Relaxed structures: F-43m YNiSb(110) on F-43m InSb(110)

1 cell of YNiSb(110) on 1 of InSb(110), with [1-10] along [1-10]; the film is strained by +3.4% and +3.4% in the plane and −2.0% along its normal. The learned potential PET-MAD placed the film on the substrate, for up to three pairs of terminations. DFT then relaxed up to 6 Å on each side of the interface, with the rest of the substrate held and the rest of the film rigid, and the same atoms of each slab alone.

The interface (10 In, 10 Ni, 20 Sb and 10 Y atoms), relaxed in r2SCAN+rVV10:
50
Lattice="4.6157 0 0 0 6.5275 0 0 0 57.6" pbc="T T F"
Sb 0 5.098 7.276
In 2.305 3.734 8.094
In 0.006 6.472 9.777
Sb 2.314 1.583 9.872
In 2.308 3.264 12.146
Sb 0 4.896 12.146
In 0 0 14.454
Sb 2.308 1.632 14.454
In 2.308 3.264 16.762
Sb 0 4.896 16.762
In 0 0 19.069
Sb 2.308 1.632 19.069
In 2.308 3.264 21.377
Sb 0 4.896 21.377
In 0 0 23.685
Sb 2.308 1.632 23.685
Sb 4.613 4.836 25.928
In 2.305 3.2 26.044
In 4.61 6.421 28.194
Sb 2.304 1.805 28.486
Sb 4.613 4.885 30.648
Y 4.612 1.741 30.675
Ni 2.303 3.296 30.665
Ni 4.614 0.067 32.804
Sb 2.305 1.725 32.817
Y 2.305 5.012 32.795
Y 4.613 1.742 34.989
Ni 2.305 3.329 34.987
Sb 4.613 4.982 34.985
Ni 4.614 0.07 37.165
Sb 2.306 1.717 37.165
Y 2.305 5.004 37.166
Y 4.613 1.74 39.352
Ni 2.306 3.333 39.352
Sb 4.614 4.981 39.351
Ni 4.614 0.07 41.538
Sb 2.306 1.717 41.538
Y 2.305 5.004 41.539
Y 4.613 1.74 43.725
Ni 2.306 3.333 43.724
Sb 4.614 4.981 43.724
Ni 4.614 0.07 45.911
Sb 2.306 1.717 45.91
Y 2.305 5.004 45.911
Y 0 1.755 48.095
Ni 2.307 3.359 48.108
Sb 4.611 4.972 48.115
Ni 4.614 0.141 50.095
Sb 2.307 1.65 50.339
Y 2.304 4.989 50.266

The strained slab of F-43m YNiSb(110) alone (10 Ni, 10 Sb and 10 Y atoms), relaxed in r2SCAN+rVV10:
30
Lattice="4.6157 0 0 0 6.5275 0 0 0 33.6" pbc="T T F"
Sb 0 4.925 6.928
Y 4.615 1.739 7.01
Ni 2.308 3.368 7.203
Sb 2.308 1.708 9.138
Y 2.307 5.034 9.149
Ni 0 0.157 9.151
Y 0 1.766 11.331
Ni 2.308 3.329 11.345
Sb 0 4.998 11.336
Ni 0 0.079 13.512
Sb 2.308 1.726 13.511
Y 2.307 5.013 13.512
Y 4.615 1.749 15.699
Ni 2.308 3.343 15.698
Sb 0 4.99 15.698
Ni 0 0.079 17.885
Sb 2.308 1.726 17.884
Y 2.307 5.013 17.885
Y 4.615 1.749 20.071
Ni 2.308 3.343 20.071
Sb 0 4.99 20.07
Ni 0 0.079 22.257
Sb 2.308 1.726 22.257
Y 2.307 5.013 22.258
Y 0.002 1.764 24.442
Ni 2.308 3.368 24.455
Sb 4.613 4.981 24.462
Ni 0.001 0.15 26.442
Y 2.306 4.998 26.613
Sb 2.309 1.659 26.686
